Relaxed structures from a DFT study of these cases:
- the reaction HexSH → C6H13S* + H* (by S-H scission; HexSH = hexanethiol) on amorphous Al2O3 with 7.2 OH per nm²
- the reaction OH* + HexSH → C6H13S* + H2O (HexSH = hexanethiol) on amorphous Al2O3 with 7.2 OH per nm²
- hexanethiol adsorbed on amorphous Al2O3 with 7.2 OH per nm²

They can include metastable forms and reference structures, such as a clean host or a free molecule. Learned potentials proposed many of the starting structures, and made any amorphous part.

A slab (Al36C6H26O60S), relaxed in r2SCAN+rVV10 with the first 52 atoms held:
129
Lattice="10.3634 0 0 -0.0736 10.699 0 0 0 35" pbc="T T F"
H 0.559 4.656 6
H 9.607 0.713 6.199
H 5.632 10.403 6.731
O 0.467 5.129 6.829
O 9.748 10.666 6.761
H 9.216 6.821 7.071
O 5.081 10.394 7.52
H 5.85 3.325 7.611
H 1.074 0.032 7.696
O 8.667 6.339 7.703
O 9.895 2.857 7.856
O 7.309 9.059 7.923
O 7.394 1.112 8.008
O 5.21 2.731 8.013
O 2.407 3.369 8.13
Al 9.449 4.684 8.081
Al 1.776 5.05 8.104
O 2.843 6.349 8.106
Al 8.641 10.293 8.097
O 1.708 0.529 8.281
Al 1.059 2.227 8.485
Al 5.694 1.061 8.626
O 7.882 4.029 8.639
O 9.609 8.793 8.656
Al 8.473 2.212 8.85
Al 5.698 9.097 8.78
Al 8.071 7.672 8.858
O 3.776 9.044 9.201
Al 3.864 3.176 9.336
O 0.419 4.942 9.326
O 9.387 0.712 9.424
Al 3.141 7.388 9.432
O 4.031 1.361 9.509
O 6.329 7.542 9.528
Al 2.936 10.63 9.5
O 5.972 10.427 9.972
Al 6.879 4.149 10.114
O 0.801 2.328 10.245
O 5.134 4.168 10.174
Al 10.305 8.272 10.16
O 1.593 7.613 10.329
O 9.011 7.104 10.36
O 7.605 2.534 10.503
O 2.728 4.054 10.619
Al 0.226 0.58 10.739
O 4.096 6.629 10.674
Al 0.954 4.024 10.781
O 1.936 10.629 10.955
O 7.274 5.504 11.122
Al 5.875 6.843 11.183
O 9.971 9.604 11.252
Al 4.009 4.947 11.604
Al 5.889 10.124 11.643
Al 8.891 5.933 11.7
O 10.056 4.546 11.955
Al 8.017 1.817 12.088
Al 1.986 7.268 12.084
O 9.748 1.334 12.208
O 6.37 8.445 12.185
O 4.386 10.53 12.502
O 6.896 0.551 12.573
O 2.475 5.649 12.567
O 5.233 5.972 12.622
O 0.265 7.425 12.667
Al 2.549 10.393 12.691
O 4.515 3.568 12.768
Al 10.089 9.126 12.898
O 2.732 8.531 13.067
O 7.634 3.121 13.184
O 2.302 1.429 13.317
O 8.612 5.93 13.511
O 0.876 10.224 13.534
Al 0.397 1.205 13.711
Al 3.491 2.585 13.822
Al 6.012 3.326 13.785
Al 9.676 4.364 13.81
Al 7.056 8.495 13.864
O 8.808 8.623 13.964
Al 5.325 0.224 14.052
Al 2.266 5.355 14.31
Al 5.125 6.134 14.327
O 0.297 2.912 14.363
O 5.062 1.907 14.493
O 0.548 5.514 14.533
Al 9.957 7.041 14.463
H 1.247 3.249 14.665
O 2.621 3.735 14.789
O 6.487 7.138 14.805
O 6.598 9.973 14.773
O 9.383 0.917 14.902
O 6.045 4.709 14.918
O 3.489 6.563 14.88
Al 2.842 8.331 14.94
O 3.857 9.998 14.911
Al 7.638 5.63 15.095
O 0.978 8.046 15.182
O 8.657 4.143 15.339
Al 8.026 10.643 15.626
Al 9.128 2.506 15.844
O 8.852 6.741 15.944
H 3.865 10.075 15.883
H 0.821 8.388 16.072
O 7.559 1.56 16.281
H 8.566 7.585 16.352
O 3.02 8.607 16.695
O 8.477 9.429 16.781
H 6.927 1.752 16.976
H 1.634 3.833 17.009
H 5.027 0.876 17.15
H 3.02 7.866 17.3
H 0.265 4.792 17.575
H 8.915 9.697 17.591
H 3.108 2.426 17.654
S 10.193 2.42 17.779
C 0.889 3.926 17.799
C 5.162 0.6 18.203
H 5.307 10.23 18.245
H 6.04 1.132 18.589
C 3.45 2.4 18.695
H 3.111 0.287 18.776
H 4.292 3.102 18.759
C 3.925 0.984 19.002
H 2.249 4.941 19.09
C 1.566 4.084 19.157
C 2.329 2.848 19.627
H 1.616 2.026 19.738
H 0.81 4.341 19.906
H 4.133 0.881 20.072
H 2.742 3.037 20.623

A slab (Al36C6H26O60S), relaxed in r2SCAN+rVV10 with the first 52 atoms held:
129
Lattice="10.3634 0 0 -0.0736 10.699 0 0 0 35" pbc="T T F"
H 0.559 4.656 6
H 9.607 0.713 6.199
H 5.632 10.403 6.731
O 0.467 5.129 6.829
O 9.748 10.666 6.761
H 9.216 6.821 7.071
O 5.081 10.394 7.52
H 5.85 3.325 7.611
H 1.074 0.032 7.696
O 8.667 6.339 7.703
O 9.895 2.857 7.856
O 7.309 9.059 7.923
O 7.394 1.112 8.008
O 5.21 2.731 8.013
O 2.407 3.369 8.13
Al 9.449 4.684 8.081
Al 1.776 5.05 8.104
O 2.843 6.349 8.106
Al 8.641 10.293 8.097
O 1.708 0.529 8.281
Al 1.059 2.227 8.485
Al 5.694 1.061 8.626
O 7.882 4.029 8.639
O 9.609 8.793 8.656
Al 8.473 2.212 8.85
Al 5.698 9.097 8.78
Al 8.071 7.672 8.858
O 3.776 9.044 9.201
Al 3.864 3.176 9.336
O 0.419 4.942 9.326
O 9.387 0.712 9.424
Al 3.141 7.388 9.432
O 4.031 1.361 9.509
O 6.329 7.542 9.528
Al 2.936 10.63 9.5
O 5.972 10.427 9.972
Al 6.879 4.149 10.114
O 0.801 2.328 10.245
O 5.134 4.168 10.174
Al 10.305 8.272 10.16
O 1.593 7.613 10.329
O 9.011 7.104 10.36
O 7.605 2.534 10.503
O 2.728 4.054 10.619
Al 0.226 0.58 10.739
O 4.096 6.629 10.674
Al 0.954 4.024 10.781
O 1.936 10.629 10.955
O 7.274 5.504 11.122
Al 5.875 6.843 11.183
O 9.971 9.604 11.252
Al 4.009 4.947 11.604
Al 5.888 10.119 11.641
Al 8.892 5.932 11.699
O 10.051 4.544 11.945
Al 8.022 1.814 12.086
Al 1.991 7.263 12.082
O 9.748 1.315 12.223
O 6.375 8.45 12.195
O 4.389 10.535 12.501
O 6.887 0.557 12.571
O 2.484 5.652 12.58
O 5.234 5.973 12.622
O 0.27 7.419 12.658
Al 2.555 10.395 12.681
O 4.521 3.56 12.759
Al 10.094 9.121 12.894
O 2.731 8.538 13.054
O 7.653 3.124 13.178
O 2.32 1.412 13.349
O 8.61 5.919 13.508
O 0.882 10.211 13.542
Al 0.403 1.192 13.731
Al 3.502 2.59 13.837
Al 6.023 3.334 13.767
Al 9.661 4.347 13.802
Al 7.071 8.505 13.878
Al 5.365 0.23 14.036
O 8.822 8.602 13.954
O 0.307 2.911 14.32
Al 2.269 5.362 14.329
Al 5.135 6.144 14.328
Al 9.958 7.025 14.443
O 5.086 1.907 14.487
O 0.542 5.493 14.525
H 1.23 3.247 14.656
O 2.649 3.748 14.805
O 6.497 7.145 14.81
O 6.643 9.999 14.78
O 6.054 4.713 14.902
O 3.503 6.59 14.886
Al 2.842 8.337 14.917
O 3.949 9.909 14.917
O 9.428 0.914 14.97
Al 7.646 5.629 15.101
O 1.004 7.996 15.178
O 8.655 4.134 15.348
Al 8.043 10.659 15.683
Al 9.165 2.515 15.882
O 8.866 6.739 15.937
H 4.005 9.966 15.897
H 0.98 7.954 16.149
H 8.58 7.589 16.337
O 7.607 1.572 16.36
H 3.189 1.365 16.617
H 1.337 10.315 16.602
H 5.089 3.131 16.774
O 8.449 9.4 16.801
H 6.882 1.848 16.927
O 10.188 2.509 17.261
S 2.947 8.595 17.29
H 0.16 3.336 17.607
H 9.01 9.605 17.551
C 1.723 9.961 17.565
H 4.373 0.628 17.699
C 3.445 1.219 17.675
H 4.334 5.291 17.73
C 4.994 3.233 17.859
H 2.851 3.245 18.036
H 6.079 5.119 17.958
H 0.882 9.517 18.106
C 5.105 4.704 18.234
C 3.686 2.587 18.304
H 5.825 2.678 18.324
C 2.329 0.443 18.361
H 1.482 1.12 18.518
H 2.67 0.103 19.344
H 4.981 4.852 19.309
H 3.675 2.502 19.397

A slab (Al36C6H28O61S), relaxed in r2SCAN+rVV10 with the first 52 atoms held:
132
Lattice="10.3634 0 0 -0.0736 10.699 0 0 0 35" pbc="T T F"
H 0.559 4.656 6
H 9.607 0.713 6.198
H 5.632 10.403 6.731
O 0.467 5.129 6.828
O 9.748 10.666 6.761
H 9.216 6.821 7.071
O 5.081 10.394 7.52
H 5.85 3.325 7.611
H 1.074 0.032 7.696
O 8.667 6.339 7.703
O 9.895 2.857 7.856
O 7.309 9.059 7.923
O 7.394 1.112 8.008
O 5.21 2.731 8.013
O 2.407 3.369 8.13
Al 9.449 4.684 8.081
Al 1.776 5.05 8.104
O 2.843 6.349 8.106
Al 8.641 10.293 8.097
O 1.708 0.529 8.281
Al 1.059 2.227 8.485
Al 5.694 1.061 8.626
O 7.882 4.029 8.639
O 9.609 8.793 8.656
Al 8.473 2.212 8.85
Al 5.698 9.097 8.78
Al 8.071 7.672 8.858
O 3.776 9.044 9.201
Al 3.864 3.176 9.336
O 0.419 4.942 9.326
O 9.387 0.712 9.424
Al 3.141 7.388 9.432
O 4.031 1.361 9.509
O 6.329 7.542 9.528
Al 2.936 10.63 9.5
O 5.972 10.427 9.972
Al 6.879 4.149 10.114
O 0.801 2.328 10.245
O 5.134 4.168 10.174
Al 10.305 8.272 10.16
O 1.593 7.613 10.329
O 9.011 7.104 10.36
O 7.605 2.534 10.503
O 2.728 4.054 10.619
Al 0.226 0.58 10.739
O 4.096 6.629 10.674
Al 0.954 4.024 10.782
O 1.936 10.629 10.955
O 7.274 5.504 11.122
Al 5.875 6.843 11.183
O 9.971 9.604 11.252
Al 4.009 4.947 11.604
Al 5.895 10.12 11.644
Al 8.883 5.939 11.719
O 10.047 4.544 11.953
Al 8.027 1.815 12.083
Al 1.993 7.265 12.08
O 9.753 1.326 12.215
O 6.375 8.445 12.199
O 4.395 10.537 12.499
O 6.894 0.558 12.577
O 2.481 5.648 12.571
O 5.236 5.971 12.613
O 0.272 7.428 12.665
Al 2.56 10.394 12.689
O 4.521 3.557 12.75
Al 10.094 9.129 12.897
O 2.745 8.529 13.055
O 7.667 3.122 13.185
O 2.31 1.43 13.327
O 8.602 5.934 13.535
O 0.888 10.219 13.535
Al 0.408 1.2 13.712
Al 3.503 2.59 13.825
Al 6.029 3.335 13.755
Al 9.623 4.358 13.81
Al 7.067 8.483 13.882
Al 5.353 0.234 14.043
O 8.815 8.637 13.964
Al 2.268 5.353 14.314
Al 5.15 6.132 14.313
O 0.289 2.905 14.368
Al 9.966 7.021 14.435
O 5.083 1.915 14.492
O 0.545 5.486 14.523
H 1.225 3.253 14.66
O 2.638 3.737 14.805
O 6.483 7.146 14.847
O 6.619 9.98 14.786
O 9.412 0.904 14.93
O 6.034 4.696 14.887
O 3.512 6.56 14.878
Al 2.857 8.323 14.919
O 3.877 9.994 14.895
O 1.016 8.016 15.171
Al 7.615 5.624 15.289
O 8.655 4.123 15.362
Al 8.056 10.625 15.643
Al 9.171 2.495 15.859
O 8.931 6.787 15.939
H 3.84 10.066 15.866
H 0.943 8.119 16.13
H 8.648 7.638 16.338
O 7.615 1.534 16.366
O 2.978 8.575 16.702
O 8.469 9.411 16.815
H 5.701 3.57 17.034
H 7.06 1.698 17.128
H 0.904 5.162 17.23
H 3.541 7.994 17.211
H 4.198 5.534 17.291
O 10.011 2.518 17.365
H 2.981 3.456 17.387
H 0.408 3.087 17.484
H 9.055 9.656 17.533
S 7.051 5.42 17.78
H 2.069 6.35 17.769
C 5.725 4.173 17.943
H 8.117 4.603 17.904
C 1.336 5.621 18.129
C 4.399 4.888 18.153
H 10.076 7.064 18.274
C 3.244 3.905 18.352
H 5.965 3.554 18.81
C 0.248 6.352 18.903
H 3.58 3.089 19.002
C 2.021 4.563 18.989
H 4.481 5.538 19.031
H 1.291 3.792 19.263
H 9.875 5.648 19.302
H 0.673 6.895 19.751
H 2.329 5.025 19.936
